Relaxed structures from a DFT study of interstitial H near the interface of amorphous Hf0.5Zr0.5O2 on amorphous SiO2

They can include metastable forms and reference structures, such as a clean host or a free molecule. Learned potentials proposed many of the starting structures, and made any amorphous part.

A periodic cell (HHf40O300Si70Zr40, net moment 1 μB), relaxed in HSE06:
451
Lattice="11 11 0 -11 11 0 0 0 24.4819" pbc="T T T"
O -3.973 14.687 0.078
O 7.038 14.688 0.059
Hf -2.975 7.376 0.155
Zr 3.361 10.779 0.23
Si -3.032 13.364 0.193
Si 8.009 13.389 0.191
Hf -2.956 18.336 0.164
Zr -7.749 10.758 0.273
O 1.217 14.251 0.547
O 0.777 19.635 0.467
O 1.186 3.295 0.584
O 0.779 8.795 0.57
Hf -6.683 7.603 0.9
Hf 4.327 7.593 0.94
O -4.006 12.258 0.942
O 7.078 12.271 0.965
O -1.683 2.823 1.088
O -1.712 13.772 1.076
Zr -0.404 15.622 1.127
Zr -0.385 4.69 1.171
O -4.774 7.999 1.229
O 6.247 7.998 1.225
Hf -0.238 21.23 1.228
O -9.478 11.264 1.291
O 1.701 11.264 1.303
O -1.996 8.727 1.427
Hf -0.154 10.46 1.419
O -2.298 16.784 1.442
O -1.952 19.724 1.396
O -2.295 5.872 1.525
Zr -3.745 10.094 1.509
Zr 7.295 10.085 1.494
O -7.619 9.259 1.899
O 3.501 9.291 1.915
O -7.077 11.87 1.925
O 4.033 11.918 1.887
O -2 11.146 2.009
O 9.113 11.147 2.02
Zr -8.806 13.115 2.12
Zr 2.26 13.112 2.067
O 0.651 5.92 2.328
O 0.681 16.822 2.26
O 3.414 6.711 2.511
O -6.803 14.35 2.534
O 3.456 17.692 2.475
O 4.202 14.39 2.554
Hf -5.349 12.937 2.737
Hf 5.691 12.968 2.742
O 0.149 12.358 2.888
O 0.21 9.141 3.013
O -5.197 10.796 2.952
O 5.877 10.83 2.961
O -3.64 14.013 2.973
O 7.401 14.055 2.997
O 0.27 20.144 2.968
O 0.234 1.629 3.069
Hf -1.718 1.942 3.084
Hf -1.763 12.9 3.112
O -1.161 4.166 3.241
Hf -3.083 5.01 3.244
O -1.206 15.118 3.209
Hf -3.118 15.985 3.177
Hf 1.656 18.597 3.226
Hf 1.652 7.662 3.303
O 7.545 9.149 3.305
O -3.476 9.151 3.346
Zr -1.664 8.307 3.433
O 1.511 14.424 3.424
O 1.695 3.59 3.464
Zr -7.331 10.443 3.546
Zr 3.756 10.482 3.53
O -5.062 16.491 3.597
Zr -1.595 19.422 3.552
Zr 3.948 5.035 3.683
O -4.998 5.542 3.668
Zr 4.037 16.086 3.7
O 2.555 12.022 3.933
O -8.472 12.012 3.995
Zr 0.386 15.963 4.326
O -2.681 17.664 4.331
Zr 0.398 5.024 4.385
O -2.635 6.687 4.375
O -2.828 11.614 4.391
O 8.19 11.682 4.363
O -0.019 18.072 4.366
O -0.059 7.141 4.468
O -8.25 8.718 4.51
O 2.766 8.791 4.532
O 2.226 16.944 4.601
O 2.198 6.025 4.676
O -5.634 12.688 4.689
O 5.36 12.717 4.67
Zr -4.349 10.142 4.881
Zr 6.718 10.117 4.879
Hf 1.135 12.978 5.01
Hf 1.119 2.017 5.054
O -1.008 2.395 5.233
O 4.72 10.187 5.248
O -0.995 13.332 5.172
O -6.351 10.177 5.258
O 3.91 3.914 5.398
O -1.711 9.106 5.351
O 9.18 9.272 5.425
O 3.903 14.9 5.365
O -3.404 15.405 5.393
O -3.348 4.453 5.47
O -4.857 8.198 5.502
O 6.175 8.202 5.499
O 4.495 6.324 5.625
Zr -4.453 17.239 5.641
O 4.502 17.3 5.638
Zr -4.443 6.258 5.734
O 0.301 11.175 5.678
O -10.733 11.22 5.829
O 1.293 14.866 5.845
O 1.285 3.904 5.88
O -0.833 16.223 6
O -0.806 5.339 6.089
Zr -1.78 11.352 6.099
Zr 9.19 11.465 6.054
Zr -1.221 18.264 6.114
Hf -6.881 8.364 6.171
Hf 4.16 8.395 6.195
Zr -1.152 7.347 6.29
Hf -6.53 13.215 6.4
Hf 4.468 13.223 6.388
Zr -1.936 3.689 6.647
Hf 2.783 5.19 6.648
O 2.447 12.635 6.642
Zr -1.996 14.637 6.557
Hf 2.744 16.154 6.606
O -3.699 10.661 6.733
O 7.301 10.747 6.73
O -8.556 12.668 6.683
O -2.932 6.787 7.13
O -2.989 17.704 7.087
O 0.505 8.07 7.201
Zr 0.905 10.117 7.218
O -2.593 12.821 7.204
O 0.4 19.054 7.151
O 8.419 12.884 7.256
Zr 0.817 21.042 7.334
O -8.263 9.746 7.412
O 2.842 9.728 7.38
O 3.089 18.039 7.441
O 3.194 7.037 7.533
O -6.123 11.576 7.614
O 4.912 11.597 7.603
O 5.934 13.924 7.643
O -5.061 13.89 7.657
H 8.94 9.585 7.793
O -1.128 10.336 7.79
O -5.951 8.736 7.947
O 9.618 10.262 7.883
O 3.441 3.701 8.015
O 5.121 8.763 7.962
O 3.447 14.7 7.975
O 0.039 3.104 8.111
O 1.283 5.533 8.096
O 0.052 14.007 8.114
O 1.242 16.5 8.07
O -5.165 5.793 8.181
O -5.213 16.756 8.236
Zr -4.216 11.973 8.28
Zr 6.778 12.045 8.307
Zr 1.835 2.271 8.549
O -2.176 15.264 8.477
O -2.192 4.28 8.582
Zr 1.863 13.25 8.554
O 0.981 11.421 8.729
O -10.301 11.52 8.711
Hf 1.647 18.405 8.817
Hf 1.691 7.432 8.868
Hf -3.202 6.064 9.034
Hf -6.967 10.329 9.021
Hf 4.056 10.351 9.01
Hf -3.209 17.015 8.993
Zr -0.151 4.669 9.334
O -1.199 6.528 9.339
Hf -5.878 15.015 9.323
Hf 5.118 15.039 9.306
Zr -0.182 15.619 9.278
Hf -6.092 7.378 9.42
Hf 4.922 7.374 9.394
O -1.233 17.474 9.396
O -7.759 12.22 9.595
O 3.374 12.29 9.584
O 0.423 19.96 9.598
O -7.826 8.48 9.697
O 3.203 8.518 9.714
O 0.437 8.927 9.7
O -4.928 10.433 9.654
O 6.117 10.474 9.664
O -2.585 12.098 9.717
Zr -0.85 10.781 9.774
O 8.473 12.192 9.761
O -4.066 7.633 9.872
O 6.956 7.612 9.857
O 3.8 5.81 10.04
Zr 10.107 10.907 9.953
O 3.813 16.785 9.985
O -5.067 13.189 10.132
O 5.994 13.246 10.116
O -4.081 15.585 10.25
O -4.123 4.668 10.282
O 1.403 3.568 10.41
O 1.406 14.571 10.366
O 1.095 6.276 10.561
O 1.109 17.305 10.554
O 9.071 9.293 10.725
Hf -3.04 13.862 10.681
Hf 7.976 13.969 10.692
O -1.919 9.287 10.751
O -1.179 14.661 10.945
O -1.141 3.706 11.001
Zr -0.574 7.672 11.007
Zr -0.573 18.684 10.979
Zr -3.931 9.38 11.07
Zr 7.054 9.366 11.079
O -0.119 11.928 11.139
O -7.009 14.637 11.085
O 4.003 14.652 11.084
O 3.923 10.589 11.333
O -0.128 0.9 11.363
O -5.894 8.321 11.369
O 5.125 8.324 11.361
O -7.102 10.574 11.35
Hf 2.623 5.097 11.524
Hf -6.82 12.663 11.467
Hf 4.2 12.68 11.471
Hf 2.602 16.082 11.515
Hf 0.287 13.639 11.941
Hf 0.307 2.688 12.036
O -2.051 6.622 11.963
O -1.997 17.673 12.028
Si -6.815 9.297 12.296
Si 4.187 9.305 12.272
O -3.68 10.9 12.258
O 7.38 10.899 12.251
O 2.383 12.889 12.425
O -8.617 12.916 12.475
O 7.859 13.451 12.545
O -3.185 13.431 12.551
O 0.388 7.751 12.698
O 0.364 18.929 12.669
O -5.603 12.552 12.993
O 5.451 12.555 12.973
O 1.022 15.359 13.037
O 0.977 4.382 13.14
O 3.492 5.92 13.104
O -3.731 8.197 13.061
O 7.267 8.216 13.094
O -8.06 8.704 13.133
O 2.918 8.716 13.075
Si 7.014 12.193 13.14
O 3.477 16.888 13.108
Si -4.04 12.187 13.157
Si -2.619 7.022 13.394
Si -2.585 18.086 13.445
O -5.775 9.727 13.495
O 5.224 9.737 13.477
O 0.304 12.93 13.819
O 0.344 1.964 13.918
Si 1.821 12.428 13.908
O 1.899 10.853 14.042
Si -9.149 12.43 13.966
O -9.078 10.851 14.074
O -3.312 5.823 14.215
Si -4.827 8.649 14.224
Si 6.169 8.685 14.249
Si 0.072 18.627 14.219
Si 0.054 7.56 14.254
O -1.355 15.178 14.335
O -3.271 16.897 14.287
O -1.552 7.756 14.374
Si 2.271 9.361 14.43
O -1.525 18.835 14.42
O -1.37 4.171 14.53
Si 4.323 6.065 14.472
O -5.631 7.289 14.469
O 5.355 7.335 14.537
Si -8.693 9.366 14.485
Si 0.24 15.574 14.49
Si 4.323 17.031 14.469
Si 0.231 4.56 14.619
O -3.607 11.902 14.685
O 7.44 11.918 14.676
O -5.918 15.645 14.693
O 5.035 15.59 14.723
O 0.432 17.153 14.721
O 0.413 6.137 14.888
O 0.949 8.656 15.012
O 2.758 13.13 14.995
O -8.177 13.087 15.051
O 0.994 19.641 15.056
Si -2.578 15.776 15.235
Si -2.658 4.805 15.301
O -3.955 9.357 15.384
O 7.055 9.405 15.396
O 3.36 9.343 15.616
O -7.621 9.37 15.692
O 3.455 6.295 15.839
Si 7.718 10.856 15.838
O -3.765 14.835 15.834
Si -3.403 10.837 15.858
O 7.181 14.815 15.88
O 0.695 14.892 15.881
O 3.533 17.334 15.87
O 0.732 3.869 15.989
Si -5.376 14.948 16.054
Si 5.56 14.873 16.085
O 9.287 10.918 16.286
O -1.876 10.909 16.412
O 4.896 13.415 16.376
O -6.006 13.489 16.359
Si -7.531 12.997 16.522
Si 3.337 12.984 16.492
O -1.836 16.424 16.511
O -2.078 5.646 16.553
O 0.221 12.471 16.931
O 0.396 1.396 16.977
O 3.008 11.509 17.035
Si 3.368 9.952 17.108
O -4.311 11.234 17.125
O -7.719 11.53 17.136
Si -7.623 9.939 17.2
O 6.979 11.268 17.205
Si 0.838 13.969 17.195
Si 0.963 2.914 17.265
Si 4.151 6.196 17.305
O 5.011 15.754 17.345
O -5.926 15.854 17.3
Si 4.308 17.222 17.299
O 2.566 2.921 17.497
O -5.414 7.203 17.47
Si 10.068 11.627 17.529
O 2.437 13.922 17.462
O 5.193 7.39 17.63
Si -1.052 11.69 17.576
O 4.835 9.925 17.672
O -6.24 9.63 17.916
O 2.443 9.054 18.07
O -8.689 9.151 18.122
Si -2.13 16.729 18.059
Si -2.028 5.744 18.154
O -3.49 17.524 18.17
O -1.774 1.772 18.333
Si -4.858 10.309 18.307
Si 6.209 10.376 18.283
O -1.92 12.841 18.343
O 3.02 6.425 18.443
O 0.095 14.502 18.542
O 3.26 17.63 18.454
O 0.251 3.397 18.64
O -0.689 6.508 18.621
O -3.911 9.037 18.626
O -0.928 17.615 18.628
Si 6.394 7.502 18.704
O 6.98 9.009 18.683
O 10.391 10.52 18.669
O -0.634 10.649 18.745
O -2.194 4.284 18.795
O -3.237 6.559 18.761
Si -4.481 7.523 18.751
O -2.341 15.37 18.894
Si 2.626 7.853 19.146
Si -1.247 3.058 19.172
Si -1.366 14.129 19.167
Si 2.587 18.931 19.167
O -5.044 11.21 19.612
O 5.981 11.255 19.598
O 1.201 18.471 19.765
O 1.249 7.657 19.901
Si -0.286 7.244 19.998
Si -0.349 18.217 19.994
O 5.95 7.063 20.204
O -5.219 7.245 20.156
Si -1.116 10.215 20.235
Si 9.923 10.211 20.191
O 3.713 8.326 20.264
O -1.114 8.605 20.299
O -7.492 8.444 20.412
O -1.063 19.615 20.393
O 8.441 10.762 20.5
O -2.602 10.746 20.566
O -1.326 2.852 20.788
Si -4.012 11.483 20.805
Si 7.032 11.488 20.782
O -1.372 13.869 20.779
O -3.831 13.07 20.913
O 7.211 13.072 20.929
O -0.503 6.207 21.23
Si 4.755 7.514 21.205
Si -6.362 7.609 21.225
O 10.939 10.953 21.218
O -0.562 17.151 21.197
O -0.124 10.884 21.33
Si -2.637 2.844 21.746
Si -2.682 13.838 21.744
O 3.942 6.261 21.823
O 3.913 17.288 21.808
O -3.186 4.315 22.104
O 6.366 10.918 22.123
O -3.226 15.307 22.112
O -4.706 10.954 22.152
O -5.64 8.495 22.393
O 5.407 8.472 22.359
O 1.029 18.5 22.644
O 0.994 1.866 22.734
Si -10.571 11.332 22.701
O 1.03 12.876 22.68
Si -0.339 17.567 22.749
Si -0.341 6.636 22.785
O 1.029 7.552 22.765
Si 0.443 11.35 22.762
O -5.815 15.215 22.808
O 5.213 15.244 22.759
O 2.587 4.108 22.917
O 2.613 15.115 22.887
Si 3.868 5.139 23.006
O -9.288 10.268 23.035
Si 3.885 16.152 22.974
Si -4.913 9.731 23.149
Si 6.157 9.694 23.119
O 1.743 10.301 23.068
Si -4.3 4.631 23.247
O -2.497 13.039 23.159
O 8.56 13.061 23.169
O -1.592 7.492 23.267
Si -4.324 15.624 23.27
O -1.57 18.424 23.277
Si 1.991 13.805 23.615
Si 1.596 19.653 23.584
Si 1.955 2.809 23.66
O -4.197 6.155 23.671
Si 1.588 8.721 23.69
O -4.225 17.156 23.67
O -0.228 5.398 23.836
O -0.191 16.328 23.786
O -3.539 9.344 23.917
O 7.52 9.308 23.898
O 10.409 10.982 23.871
O -7.832 8.605 23.959
O 3.181 8.63 24.013
O -0.509 11.107 24.013
O 3.124 12.808 24.216
O -7.935 12.802 24.28
O 3.916 5.928 24.407
O -5.792 10.259 24.419
O 5.304 10.261 24.395
O 3.946 16.926 24.383

A periodic cell (HHf40O300Si70Zr40, charge -1), relaxed in HSE06:
451
Lattice="11 11 0 -11 11 0 0 0 24.4819" pbc="T T T"
O -3.96 14.71 0.065
O 7.046 14.718 0.072
Hf -2.979 7.354 0.152
Zr -7.647 10.791 0.246
Si -2.999 13.403 0.202
Si 7.979 13.388 0.196
Hf -2.985 18.382 0.161
Zr 3.267 10.773 0.272
O 0.736 8.69 0.439
O 1.208 3.282 0.565
O 1.18 14.304 0.576
O 0.785 19.803 0.582
Hf -6.683 7.604 0.946
Hf 4.298 7.61 0.919
O 7 12.285 0.932
O -3.95 12.289 0.956
O -1.709 2.81 1.086
O -1.696 13.835 1.101
Zr -0.399 4.643 1.17
O -4.761 8.002 1.215
O 6.209 8.004 1.214
Zr -0.398 15.686 1.182
Hf -0.224 10.283 1.256
O -9.306 11.276 1.31
O 1.549 11.268 1.299
O -1.961 8.751 1.385
O -1.994 19.749 1.411
Hf -0.161 21.467 1.431
O -2.308 5.878 1.523
Zr -3.711 10.125 1.492
Zr 7.261 10.116 1.5
O -2.308 16.898 1.551
O -7.49 9.313 1.913
O 3.398 9.28 1.909
O -6.974 11.929 1.9
O 3.945 11.887 1.911
O -1.914 11.175 1.989
O 8.997 11.171 1.998
Zr -8.752 13.126 2.088
Zr 2.207 13.131 2.111
O 0.642 5.872 2.319
O 0.643 16.921 2.324
O 3.431 6.711 2.501
O 4.196 14.369 2.531
O 3.411 17.724 2.513
O -6.814 14.404 2.568
Hf 5.652 12.953 2.748
Hf -5.324 12.985 2.762
O 0.149 1.369 2.883
O 0.222 9.08 2.939
O 5.825 10.815 2.949
O -5.114 10.842 2.965
O 0.23 12.621 3.031
O -3.599 14.04 3.02
O 7.366 14.017 2.991
O 0.195 20.143 3.016
Hf -1.759 1.913 3.126
Hf -1.72 12.93 3.122
O -1.208 4.139 3.226
Hf -3.133 4.987 3.234
Hf 1.658 7.619 3.3
O -3.445 9.142 3.293
O 7.516 9.137 3.318
O -1.17 15.168 3.25
Hf -3.095 16.008 3.269
Hf 1.642 18.665 3.307
O 1.491 3.449 3.435
Zr -1.651 8.27 3.421
Zr -1.677 19.288 3.417
Zr -7.246 10.494 3.541
Zr 3.697 10.465 3.549
O 1.684 14.59 3.458
Zr 4.024 5.1 3.726
O -5.06 5.491 3.655
Zr 3.945 16.043 3.702
O -5.013 16.536 3.678
O -8.452 12.036 3.941
O 2.544 12.03 3.967
O -2.656 6.66 4.341
Zr 0.361 4.982 4.378
O -2.765 11.617 4.378
O 8.191 11.614 4.382
Zr 0.389 16.031 4.391
O -2.645 17.684 4.389
O -0.064 7.112 4.456
O -8.239 8.806 4.522
O 2.739 8.764 4.536
O -0.07 18.142 4.459
O 2.195 5.976 4.633
O -5.664 12.725 4.681
O 5.359 12.705 4.687
O 2.19 17.033 4.667
Zr -4.271 10.099 4.883
Zr 6.682 10.124 4.882
Hf 1.136 1.993 5.031
Hf 1.143 13.035 5.039
O -0.98 2.363 5.171
O -6.267 10.177 5.241
O 4.687 10.169 5.244
O -0.99 13.392 5.236
O -1.725 9.081 5.316
O -1.742 20.102 5.322
O 3.879 3.905 5.37
O -3.37 4.427 5.445
O 3.911 14.916 5.394
O -4.827 8.175 5.494
O 6.167 8.189 5.53
O -3.353 15.451 5.47
O 4.492 6.306 5.648
O 4.47 17.329 5.628
Zr -4.48 6.221 5.733
O -10.693 11.185 5.679
O 0.302 11.218 5.694
Zr -4.449 17.253 5.777
O 1.279 3.892 5.86
O 1.282 14.918 5.876
O -0.837 5.303 6.063
Zr 9.225 11.348 6.102
Zr -1.776 11.421 6.121
O -0.816 16.345 6.082
Hf -6.852 8.396 6.195
Hf 4.139 8.392 6.222
Zr -1.17 7.311 6.269
Zr -1.162 18.358 6.286
Hf -6.545 13.236 6.415
Hf 4.505 13.219 6.434
Zr -1.961 3.619 6.622
Hf 2.754 5.17 6.643
Zr -1.93 14.68 6.635
O -3.669 10.697 6.72
O 7.308 10.665 6.724
O -8.567 12.65 6.657
O 2.459 12.676 6.665
Hf 2.783 16.186 6.654
O -2.95 6.788 7.095
O -2.921 17.781 7.15
O 0.463 8.062 7.183
Zr -10.107 10.132 7.24
Zr 0.866 10.106 7.221
O 8.422 12.816 7.191
O -2.607 12.881 7.219
O 0.509 19.07 7.164
O -8.163 9.727 7.376
O 2.801 9.714 7.365
O 3.138 7.035 7.495
O 3.201 18.034 7.546
O -6.091 11.587 7.582
O 4.892 11.573 7.597
O -5.069 13.921 7.651
O 5.961 13.879 7.699
O 9.881 10.306 7.754
O -1.148 10.374 7.792
O -5.885 8.768 7.946
O 3.449 3.707 7.982
O 5.088 8.757 7.981
O 3.462 14.715 8.001
O 0.025 3.061 8.073
O 1.254 5.524 8.078
O -5.167 5.786 8.133
O 0.052 14.054 8.12
O 1.269 16.53 8.068
O -5.147 16.794 8.187
Zr -4.218 12.015 8.29
Zr 6.811 11.902 8.354
O -2.195 4.288 8.516
Zr 1.82 2.234 8.578
Zr 1.865 13.261 8.569
O -2.17 15.27 8.563
O -10.07 11.443 8.734
O 0.979 11.432 8.724
Hf 1.668 18.433 8.849
Hf 1.67 7.426 8.85
Hf -3.21 6.061 8.994
Hf -6.953 10.351 9.002
Hf 3.981 10.375 9.031
Hf -3.177 17.051 9.06
Zr -0.179 4.642 9.289
O -1.213 6.519 9.326
H 8.091 10.063 9.307
Hf -5.872 15.04 9.313
Hf 5.129 15.013 9.338
Zr -0.137 15.649 9.327
Hf -6.092 7.379 9.38
Hf 4.919 7.407 9.445
O -1.178 17.512 9.36
O -7.638 12.283 9.566
O 3.353 12.309 9.598
O -7.804 8.514 9.708
O 3.175 8.505 9.712
O 0.426 8.937 9.658
O -4.903 10.47 9.65
O 5.91 10.563 9.733
O -2.556 12.141 9.714
O 8.438 12.327 9.709
O 0.409 19.898 9.666
O -4.063 7.631 9.849
Zr 9.993 10.703 9.79
Zr -0.852 10.813 9.785
O 6.965 7.628 9.882
O 3.827 5.8 10.012
O 3.85 16.788 10.03
O -5.02 13.23 10.116
O 5.953 13.265 10.197
O 1.398 3.545 10.343
O -4.121 4.688 10.254
O -4.098 15.632 10.271
O 1.421 14.573 10.401
O 1.145 17.256 10.525
O 1.097 6.282 10.554
O -1.922 9.299 10.726
Hf -3 13.915 10.664
Hf 7.957 13.972 10.709
Zr 7.178 9.435 10.944
O -1.156 3.747 10.974
Zr -0.58 7.684 10.981
O -1.134 14.688 10.983
O -0.221 0.939 11.093
O 9.267 9.279 11.107
Zr -3.933 9.382 11.052
O -7.008 14.644 11.078
O 3.995 14.646 11.113
Zr -0.528 18.635 11.059
O -0.111 11.949 11.152
O 5.137 8.389 11.339
O -7.076 10.593 11.326
O -5.874 8.332 11.353
O 3.808 10.606 11.405
Hf 2.596 5.071 11.519
Hf -6.792 12.675 11.456
Hf 4.232 12.665 11.488
Hf 2.635 16.093 11.523
Hf 0.262 2.603 11.915
O -2.024 17.548 11.945
O -2.024 6.664 12.004
Hf 0.318 13.641 12
O 7.311 10.921 12.2
Si -6.809 9.309 12.265
Si 4.208 9.325 12.295
O -3.66 10.89 12.259
O -8.632 12.859 12.401
O 2.398 12.918 12.467
O -3.132 13.428 12.525
O 7.856 13.443 12.569
O 0.381 7.896 12.661
O 0.498 18.553 12.719
O 1.028 4.342 13.027
O 7.296 8.177 13.014
O -5.558 12.572 12.979
O 5.435 12.57 13.032
O 3.477 5.875 13.103
O -3.733 8.219 13.087
O -8.087 8.727 13.058
O 2.985 8.666 13.138
Si -3.998 12.196 13.138
Si 6.999 12.188 13.141
O 3.492 16.929 13.106
O 0.96 15.348 13.158
Si -2.591 7.081 13.429
Si -2.605 18.001 13.355
O -5.79 9.736 13.486
O 5.242 9.735 13.509
O 0.295 1.922 13.805
Si -9.19 12.416 13.889
Si 1.862 12.401 13.939
O 0.332 12.869 13.863
O -9.129 10.841 14.055
O 1.987 10.827 14.072
Si 0.084 7.609 14.21
Si 6.208 8.634 14.172
Si -4.831 8.687 14.239
O -3.305 16.818 14.204
O -1.355 4.179 14.332
O -3.272 5.894 14.279
Si 0.087 18.483 14.262
O -1.515 18.722 14.323
O 5.39 7.279 14.437
O -1.516 7.819 14.398
Si -8.736 9.349 14.419
Si 0.245 4.559 14.473
Si 4.336 6.035 14.453
O -5.639 7.335 14.539
Si 2.34 9.333 14.476
Si 4.327 17.067 14.469
O -1.381 15.146 14.555
Si 0.223 15.522 14.631
O 0.439 6.137 14.722
O -3.562 11.923 14.674
O 7.459 11.861 14.657
O -5.965 15.587 14.716
O 5.086 15.648 14.687
O 1.006 8.63 15.037
O -8.247 13.116 14.976
O 2.796 13.087 15.044
O 0.411 17.086 14.972
O 0.954 19.62 14.995
Si -2.577 4.777 15.228
Si -2.666 15.809 15.302
O 7.088 9.313 15.351
O -3.946 9.406 15.39
O -7.648 9.332 15.608
O 3.389 9.322 15.705
O -3.762 3.832 15.829
Si 7.623 10.792 15.828
Si -3.289 10.858 15.833
O 3.463 17.293 15.841
O 0.69 3.876 15.869
O 3.547 6.343 15.856
O -3.826 14.819 15.887
O 0.716 14.793 15.987
Si 5.625 14.941 16.042
Si -5.447 14.871 16.079
O -1.724 10.907 16.294
O 4.991 13.483 16.338
O 9.136 10.866 16.427
O -6.109 13.411 16.364
O -1.843 5.431 16.509
Si -7.667 12.975 16.473
Si 3.468 12.983 16.5
O -2.103 16.662 16.556
O 0.221 1.454 16.922
O -7.989 11.501 17.024
O 0.404 12.347 17.006
Si -7.636 9.942 17.097
O 6.684 11.193 17.076
O 3.301 11.511 17.106
Si 0.836 2.954 17.18
Si 3.383 9.921 17.197
O -4.035 11.271 17.197
Si 4.31 6.223 17.288
Si 0.967 13.869 17.274
O -6.004 15.748 17.34
O 5.078 15.842 17.296
Si 4.16 17.187 17.303
O 2.434 2.909 17.448
O 5.597 7.191 17.472
Si -0.939 11.6 17.543
O 2.57 13.889 17.501
O -5.797 7.378 17.631
Si 9.957 11.666 17.574
O -6.17 9.911 17.668
O 4.756 9.616 17.94
Si -2.13 5.715 18.061
O -8.561 9.046 18.064
O 2.305 9.157 18.129
O -3.482 6.519 18.194
Si -2.034 16.739 18.156
Si 6.151 10.295 18.284
Si -4.798 10.372 18.274
O -1.774 12.751 18.348
O 9.083 12.816 18.342
O 3.261 6.638 18.442
O 3.031 17.419 18.444
O 0.093 3.486 18.529
O -0.926 6.587 18.649
O 7.096 9.025 18.623
O 0.26 14.365 18.65
O -0.696 17.504 18.628
Si -4.601 7.502 18.707
O -4.017 9.009 18.673
O -0.633 10.487 18.681
Si 6.521 7.514 18.757
O 10.392 10.641 18.753
O -2.182 15.269 18.781
O -3.241 17.54 18.792
O -2.347 4.346 18.878
Si 2.628 18.847 19.14
Si -1.366 3.111 19.156
Si 2.583 7.931 19.165
Si -1.243 14.044 19.176
O -5.024 11.249 19.592
O 5.989 11.226 19.573
O 1.2 7.461 19.766
O 1.254 18.64 19.899
Si -0.347 7.2 20.009
Si -0.283 18.237 20.003
O -5.048 7.077 20.21
O 5.773 7.25 20.16
Si -1.091 10.192 20.208
Si 9.901 10.213 20.24
O -7.29 8.331 20.26
O -1.099 19.605 20.31
O 3.498 8.441 20.416
O -1.064 8.597 20.413
O -2.576 10.737 20.517
O 8.413 10.744 20.561
O -1.367 2.864 20.771
Si -3.978 11.483 20.781
Si 7.001 11.478 20.786
O -1.332 13.854 20.794
O -3.788 13.066 20.92
O 7.178 13.064 20.917
O -0.551 6.142 21.223
Si -6.248 7.525 21.206
Si 4.63 7.61 21.229
O -0.082 10.952 21.229
O -0.501 17.206 21.239
O 10.885 10.892 21.337
Si -2.674 2.839 21.74
Si -2.647 13.845 21.747
O 3.906 6.289 21.814
O 3.943 17.27 21.822
O -3.226 4.309 22.093
O -4.658 10.932 22.122
O 6.292 10.937 22.119
O -3.206 15.314 22.094
O -5.601 8.484 22.361
O 5.345 8.495 22.4
O 1.019 1.888 22.702
O 1.03 7.513 22.653
Si 0.43 11.35 22.702
O 0.998 12.885 22.714
Si -0.342 6.588 22.77
Si -10.56 11.357 22.774
O -5.8 15.248 22.775
O 5.188 15.222 22.804
Si -0.35 17.641 22.796
O 1.019 18.562 22.774
O 2.599 4.127 22.896
O 2.588 15.122 22.915
Si 3.875 5.16 22.987
O 1.719 10.29 23.018
Si 3.872 16.148 23.006
Si -4.857 9.71 23.122
Si 6.086 9.732 23.139
O -9.258 10.312 23.078
O -2.454 13.071 23.175
O 8.519 13.058 23.163
Si -4.308 15.639 23.248
Si -4.318 4.631 23.253
O -1.58 7.447 23.274
O -1.603 18.496 23.268
Si 1.98 2.821 23.635
O -4.215 6.166 23.643
Si 1.585 8.685 23.581
Si 1.951 13.823 23.654
O -4.199 17.166 23.658
Si 1.586 19.73 23.698
O -0.208 5.366 23.833
O -0.243 16.404 23.846
O -3.489 9.327 23.896
O 7.458 9.349 23.909
O -0.575 11.024 23.89
O -7.822 8.637 24.015
O 3.154 8.623 23.977
O 10.484 11.106 24.018
O -7.888 12.828 24.238
O 3.06 12.817 24.275
O 3.93 5.935 24.394
O -5.703 10.278 24.398
O 5.216 10.286 24.403
O 3.926 16.936 24.406
